Relaxed structures from a DFT study of Ir substituting for Al at the asymmetric 52.2° grain boundary (3 -4 0)/(2 -11 10) (Σ75) in CsCl-type IrAl

They can include metastable forms and reference structures, such as a clean host or a free molecule. Learned potentials proposed many of the starting structures, and made any amorphous part.

A form of the boundary (Al159Ir167), relaxed in r2SCAN:
326
Lattice="8.9808 0 0.0056 -2.9936 14.968 -0.0003 -0.5828 -5.7289 33.4617" pbc="T T T"
Ir 1.494 0.003 0.003
Ir 4.49 0 0
Ir 4.493 14.965 0.003
Al -0.012 12.873 0.316
Al 2.987 12.872 0.313
Al 5.975 12.873 0.315
Ir -1.509 10.768 0.595
Ir 1.485 10.767 0.595
Ir 4.475 10.771 0.59
Al -0.005 8.668 0.888
Al 2.984 8.668 0.883
Al 5.982 8.67 0.888
Ir 1.502 6.587 1.207
Ir 4.493 6.589 1.199
Ir 7.489 6.59 1.2
Al 0.017 4.502 1.51
Al 3.002 4.498 1.51
Al 6.003 4.499 1.505
Ir 1.508 2.393 1.781
Ir 4.502 2.388 1.761
Ir 7.504 2.394 1.765
Al -0.002 0.291 2.117
Al 2.99 0.29 2.109
Al 5.999 0.288 2.086
Ir -1.509 13.174 2.381
Ir 1.489 13.163 2.387
Ir 4.476 13.165 2.395
Al -0.011 11.067 2.695
Al 2.971 11.066 2.698
Al 5.957 11.071 2.685
Ir -1.503 8.961 2.965
Ir 1.488 8.953 2.979
Ir 4.462 8.964 2.959
Al 5.986 6.866 3.347
Al 0.008 6.875 3.374
Al 3.005 6.87 3.375
Ir 1.518 4.8 3.582
Ir 4.503 4.78 3.553
Ir 7.512 4.797 3.555
Al 6.019 2.684 3.839
Al 0.042 2.695 3.894
Al 3.022 2.686 3.877
Ir 4.519 0.571 4.134
Ir 1.498 0.588 4.183
Ir 7.476 0.591 4.17
Al -0.024 13.453 4.535
Al 2.991 13.463 4.564
Al 5.941 13.466 4.554
Ir 1.48 11.348 4.748
Ir -1.544 11.373 4.688
Ir 4.435 11.355 4.753
Al 5.926 9.235 4.997
Al 2.926 9.235 5.119
Al 0.02 9.258 5.103
Ir 4.513 7.148 5.413
Ir -1.489 7.173 5.409
Ir 1.497 7.156 5.461
Al 6.021 5.105 5.73
Ir 7.512 3.005 5.846
Al 0.053 5.088 5.807
Al 3.055 5.086 5.775
Ir 1.582 3.029 5.906
Ir 4.59 2.979 5.86
Al 3.165 0.851 6.228
Al -0.129 0.864 6.328
Al 5.957 0.821 6.514
Ir -1.528 13.731 6.565
Ir 1.468 13.7 6.573
Ir 4.444 13.735 6.647
Al -0.124 11.646 6.827
Ir -1.63 9.604 6.914
Al 5.932 11.69 6.879
Ir 4.464 9.483 7.029
Al 2.938 11.673 6.979
Ir 1.437 9.574 7.233
Al -0.038 7.332 7.688
Ir 7.454 5.219 7.769
Ir 4.579 5.256 7.801
Al 0.014 3.211 7.926
Ir 1.678 5.382 7.927
Ir 1.623 1.198 7.991
Al 3.345 3.032 8.039
Ir 6.126 2.652 8.127
Al 3.171 7.526 8.076
Ir 5.977 7.511 8.243
Al 2.863 -0.82 8.869
Al 5.808 9.928 9.066
Ir -1.718 12.114 9.089
Ir -0.66 9.2 9.216
Ir 3.237 10.618 9.218
Al 4.686 12.773 9.188
Al 0.816 11.265 9.25
Ir 5.22 -1.456 9.412
Al 6.683 0.655 9.486
Ir 0.157 -0.17 9.676
Ir 4.152 1.392 9.885
Al 1.666 2.139 10.14
Ir -0.839 2.722 10.167
Al 5.633 3.572 10.241
Al 0.609 4.866 10.168
Al 4.766 6.332 10.193
Ir 3.172 4.245 10.253
Ir 7.197 5.576 10.552
Ir 2.311 6.877 10.616
Al -0.146 7.508 10.761
Ir 6.303 8.274 10.924
Al 3.753 8.92 10.936
Ir 1.277 9.697 11.182
Al -1.249 10.472 11.194
Ir 5.237 11.104 11.256
Al 2.717 11.829 11.323
Al 0.726 -1.776 11.442
Ir 0.218 12.545 11.443
Ir 7.165 -1.08 11.636
Al 4.693 -0.347 11.634
Ir 2.193 0.324 11.864
Al -0.317 0.99 11.878
Ir 6.162 1.724 12.078
Al 3.683 2.457 12.094
Ir 1.188 3.178 12.304
Al -1.318 3.852 12.331
Ir 5.166 4.55 12.503
Al 2.701 5.256 12.522
Ir 0.225 5.912 12.711
Al 6.712 6.618 12.771
Ir 4.232 7.308 12.873
Al 1.749 7.983 12.915
Ir -0.761 8.715 13.109
Al 5.727 9.405 13.122
Ir 3.254 10.118 13.276
Al 0.735 10.822 13.318
Ir -1.775 11.524 13.455
Al 4.706 12.22 13.506
Ir 5.195 -2.056 13.646
Al 2.705 -1.358 13.717
Ir 0.202 -0.672 13.832
Al 6.688 0.028 13.896
Ir 4.187 0.727 14.038
Al 1.701 1.422 14.095
Ir -0.792 2.127 14.238
Al 5.687 2.825 14.308
Ir 3.194 3.526 14.454
Al 0.709 4.228 14.562
Ir 7.193 4.92 14.67
Al 4.701 5.627 14.754
Ir 2.223 6.327 14.861
Al -0.272 7.022 14.948
Ir 6.214 7.719 15.071
Al 3.726 8.419 15.125
Ir 1.236 9.117 15.252
Al -1.266 9.816 15.341
Ir 5.225 10.516 15.447
Al 2.719 11.211 15.526
Ir 0.217 11.908 15.638
Al 0.712 -2.358 15.732
Ir 7.193 -1.665 15.829
Al 4.696 -0.964 15.922
Ir 2.198 -0.271 16.03
Al -0.291 0.423 16.108
Ir 6.194 1.126 16.215
Al 3.701 1.819 16.314
Ir 1.209 2.516 16.424
Al -1.282 3.217 16.518
Ir 5.202 3.917 16.626
Al 2.713 4.621 16.731
Ir 0.202 5.322 16.841
Al 6.686 6.022 16.949
Ir 4.195 6.723 17.043
Al 1.704 7.42 17.153
Ir -0.79 8.113 17.252
Al 5.696 8.816 17.359
Ir 3.206 9.51 17.437
Al 0.708 10.203 17.545
Ir -1.789 10.904 17.638
Al 4.692 11.597 17.735
Ir 5.187 -2.669 17.83
Al 2.685 -1.972 17.941
Ir 0.179 -1.277 18.021
Al 6.67 -0.577 18.126
Ir 4.169 0.122 18.215
Al 1.678 0.821 18.342
Ir -0.81 1.52 18.396
Al 5.676 2.217 18.519
Ir 3.181 2.912 18.606
Al 0.703 3.612 18.713
Ir -1.788 4.32 18.797
Al 4.695 5.011 18.905
Ir 2.21 5.713 19.013
Al -0.283 6.414 19.159
Ir 6.197 7.112 19.23
Al 3.704 7.817 19.372
Ir 1.217 8.512 19.429
Al -1.284 9.211 19.571
Ir 5.202 9.911 19.635
Al 2.699 10.597 19.75
Ir 0.209 11.295 19.821
Al 0.699 -2.981 19.961
Ir 7.18 -2.285 20.012
Al 4.669 -1.583 20.149
Ir 2.15 -0.879 20.191
Al -0.323 -0.166 20.345
Ir 6.165 0.524 20.358
Al 3.655 1.256 20.552
Ir 1.173 1.931 20.595
Al -1.308 2.622 20.696
Ir 5.179 3.327 20.757
Al 2.703 3.983 20.945
Ir 0.238 4.689 20.964
Al 6.722 5.387 21.136
Ir 4.216 6.061 21.163
Al 1.722 6.782 21.373
Ir -0.757 7.515 21.389
Al 5.721 8.249 21.589
Ir 3.212 8.915 21.603
Al 0.712 9.586 21.833
Ir -1.761 10.319 21.831
Ir 5.187 -3.306 22.024
Al 4.678 11.015 22.025
Al 2.687 -2.59 22.144
Ir 0.167 -1.865 22.211
Al 6.653 -1.233 22.273
Ir 4.128 -0.458 22.285
Al 1.651 0.319 22.531
Ir -0.898 0.965 22.543
Al 5.55 1.731 22.706
Ir 3.094 2.362 22.851
Ir -1.793 3.663 22.915
Ir 2.233 4.994 23.214
Al -0.229 5.667 23.226
Al 0.639 2.907 23.274
Al 4.796 4.373 23.299
Ir 6.243 6.517 23.3
Al 3.739 7.1 23.327
Ir 1.252 7.847 23.582
Ir 5.247 9.409 23.791
Al -1.278 8.585 23.981
Ir 0.184 10.695 24.055
Al 4.589 -2.026 24.217
Ir 2.168 -1.379 24.249
Al 0.718 -3.534 24.28
Ir 6.065 0.039 24.251
Ir 7.122 -2.875 24.378
Al -0.404 -0.689 24.401
Al 2.542 10.059 24.598
Ir -0.573 1.728 25.224
Ir -0.722 6.587 25.34
Al 2.234 1.713 25.391
Al 2.059 6.207 25.428
Ir 3.726 3.857 25.54
Al 5.391 6.028 25.541
Ir 3.781 8.041 25.476
Ir -2.049 4.02 25.698
Ir 0.826 3.983 25.666
Al 5.443 1.907 25.779
Ir 3.967 -0.335 26.234
Ir 0.94 -0.244 26.438
Al 2.466 -2.434 26.488
Al -0.527 -2.451 26.588
Al 5.528 -2.407 26.64
Ir 7.035 -0.365 26.553
Ir 0.96 -4.496 26.82
Ir 3.936 -4.461 26.894
Ir 6.932 -4.492 26.902
Al -0.552 8.418 26.953
Al 5.533 8.376 27.14
Al 2.24 8.388 27.239
Ir -2.108 6.234 27.621
Ir 3.823 6.21 27.561
Ir 0.815 6.26 27.607
Al -0.616 4.134 27.737
Al 2.349 4.153 27.693
Al 5.351 4.151 27.66
Ir 3.907 2.083 28.006
Ir 0.892 2.091 28.054
Ir 6.893 2.066 28.058
Al 2.478 0.004 28.348
Al 5.384 -0.019 28.364
Al -0.521 0.004 28.47
Ir 0.969 -2.116 28.714
Ir 3.925 -2.109 28.719
Ir 6.948 -2.134 28.779
Al -0.537 -4.227 28.913
Al 2.413 -4.224 28.903
Al 5.429 -4.214 28.932
Ir -2.072 8.648 29.297
Ir 0.885 8.668 29.333
Ir 3.907 8.651 29.285
Al 5.362 6.544 29.573
Al -0.614 6.555 29.628
Al 2.382 6.553 29.59
Ir -2.107 4.442 29.912
Ir 3.887 4.439 29.885
Ir 0.902 4.459 29.914
Al -0.582 2.373 30.12
Al 2.399 2.369 30.092
Al 5.397 2.364 30.093
Ir 0.943 0.275 30.508
Ir 3.917 0.286 30.488
Ir 6.908 0.279 30.502
Al -0.553 -1.832 30.782
Al 2.433 -1.827 30.769
Al 5.415 -1.828 30.772
Ir 0.929 -3.926 31.072
Ir 3.916 -3.924 31.08
Ir 6.914 -3.934 31.086
Al 5.406 8.948 31.35
Al 2.414 8.949 31.358
Al -0.595 8.951 31.381
Ir -2.1 6.845 31.702
Ir 3.897 6.846 31.686
Ir 0.903 6.851 31.706
Al -0.598 4.74 31.962
Al 2.402 4.741 31.957
Al 5.388 4.737 31.957
Ir -2.085 2.649 32.267
Ir 0.911 2.65 32.268
Ir 3.902 2.652 32.26
Al -0.577 0.569 32.579
Al 2.421 0.571 32.585
Al 5.41 0.571 32.579
Ir 0.929 -1.531 32.877
Ir 3.919 -1.528 32.872
Ir 6.914 -1.529 32.872
Al -0.571 -3.634 33.152
Al 2.417 -3.633 33.154
Al 5.416 -3.633 33.151

The guest in the perfect crystal (Al71Ir73), relaxed in r2SCAN:
144
Lattice="13.3878 0 0 -6.6939 11.9744 0 -2.6776 5.9872 12.049" pbc="T T T"
Ir 0.001 5.984 0.005
Ir 6.695 6.003 0.003
Ir 0 8.97 0.005
Ir 6.695 8.988 0.002
Al 4.738 1.5 0.696
Al 11.391 1.498 0.664
Al -1.997 4.498 0.667
Al 4.686 4.494 0.671
Al -2.008 7.485 0.673
Al 4.686 7.486 0.673
Al -2.01 10.477 0.672
Al 4.697 10.474 0.666
Ir 2.673 2.993 1.336
Ir 9.424 3.03 1.31
Ir 2.675 5.986 1.34
Ir 9.372 6 1.339
Ir -4.019 8.986 1.339
Ir 2.678 8.971 1.341
Ir 2.728 11.939 1.308
Ir -4.022 11.98 1.335
Al 0.671 1.499 2.01
Ir 7.366 1.5 2.01
Al 7.366 4.442 2.009
Al 0.671 4.486 2.011
Al 0.671 7.49 2.011
Al 7.365 7.482 2.009
Al 0.671 10.529 2.012
Al 7.365 10.487 2.009
Ir -1.33 2.992 2.685
Ir 5.308 3.032 2.712
Ir -1.333 5.986 2.681
Ir 5.358 6.001 2.679
Ir -1.336 8.972 2.681
Ir 5.36 8.986 2.679
Ir -1.388 11.942 2.709
Ir 5.363 11.98 2.684
Al 10.046 4.495 3.348
Al -3.344 7.487 3.346
Al 3.35 7.485 3.347
Al 3.35 10.478 3.349
Al 3.296 13.472 3.323
Al 3.339 4.498 3.354
Al -3.355 10.474 3.352
Al -3.355 13.473 3.356
Ir 1.338 2.993 4.024
Ir 1.341 5.984 4.018
Ir 8.035 6.003 4.015
Ir 1.341 8.969 4.018
Ir 8.035 8.988 4.015
Ir -5.356 11.979 4.022
Ir 8.043 3.035 4.075
Ir 1.347 11.937 4.078
Al -0.669 4.489 4.688
Al 6.022 4.503 4.698
Al -0.667 7.486 4.687
Al 6.027 7.487 4.685
Al -0.673 10.47 4.698
Al 6.025 10.483 4.687
Al -0.65 13.473 4.658
Al 6.02 13.473 4.687
Ir 4.011 2.997 5.375
Ir 10.721 2.993 5.361
Ir -2.672 5.99 5.356
Ir 4.017 5.994 5.36
Ir -2.677 8.979 5.36
Ir 4.021 8.981 5.356
Ir -2.682 11.975 5.373
Ir 4.027 11.979 5.361
Al 2.01 4.491 6.027
Al 8.707 4.499 6.035
Al 2.008 7.487 6.023
Al 8.703 7.486 6.021
Al -4.683 10.482 6.027
Al 2.013 10.472 6.035
Al -4.683 13.473 6.029
Al 2.011 13.473 6.036
Ir 0.003 5.987 6.696
Ir 6.697 5.995 6.694
Ir 0 8.977 6.7
Ir 6.7 8.985 6.689
Ir -0.006 11.974 6.715
Ir 6.699 11.979 6.697
Ir -6.69 14.97 6.7
Ir -0.005 14.97 6.711
Al -2.007 4.49 7.362
Al 4.688 4.493 7.367
Al -2.006 7.484 7.365
Al 4.689 7.488 7.364
Al -2.008 10.479 7.368
Al 4.689 10.482 7.361
Al -2.005 13.472 7.365
Al 4.688 13.474 7.363
Ir 2.677 5.991 8.03
Ir 9.375 5.989 8.028
Ir -4.014 8.981 8.029
Ir 2.678 8.982 8.029
Ir -4.015 11.978 8.04
Ir 2.68 11.977 8.039
Ir -4.017 14.97 8.041
Ir 2.681 14.969 8.039
Al 0.671 4.494 8.707
Al 7.364 4.491 8.702
Al 0.67 7.485 8.706
Al 7.364 7.488 8.705
Al 0.669 10.478 8.708
Al 7.366 10.48 8.701
Al -6.023 13.475 8.704
Al 0.669 13.471 8.705
Ir -1.34 5.989 9.369
Ir 5.363 5.989 9.359
Ir -1.341 8.98 9.372
Ir 5.364 8.985 9.355
Ir -1.342 11.975 9.38
Ir 5.358 11.982 9.369
Ir -1.339 14.964 9.375
Ir 5.355 14.972 9.374
Al -3.346 7.486 10.04
Al 3.347 7.486 10.033
Al -3.346 10.477 10.042
Al 3.345 10.487 10.033
Al -3.345 13.473 10.048
Al 3.35 13.472 10.046
Al -3.349 16.46 10.035
Al 3.348 16.469 10.042
Ir 1.331 5.991 10.708
Ir 8.041 5.988 10.694
Ir 1.331 8.981 10.708
Ir 8.041 8.984 10.695
Ir -5.352 11.98 10.709
Ir 1.337 11.978 10.713
Ir -5.358 14.969 10.713
Ir 1.341 14.965 10.709
Al -0.661 7.486 11.382
Al 6.009 7.486 11.411
Al -0.667 10.477 11.382
Al 6.031 10.49 11.371
Al -0.669 13.473 11.384
Al 6.025 13.473 11.382
Al -7.36 16.47 11.381
Al -0.664 16.456 11.371
Ir -2.674 5.992 12.045
Ir -2.674 8.98 12.047
Ir 4.01 9.022 11.991
Ir -2.686 17.924 11.996
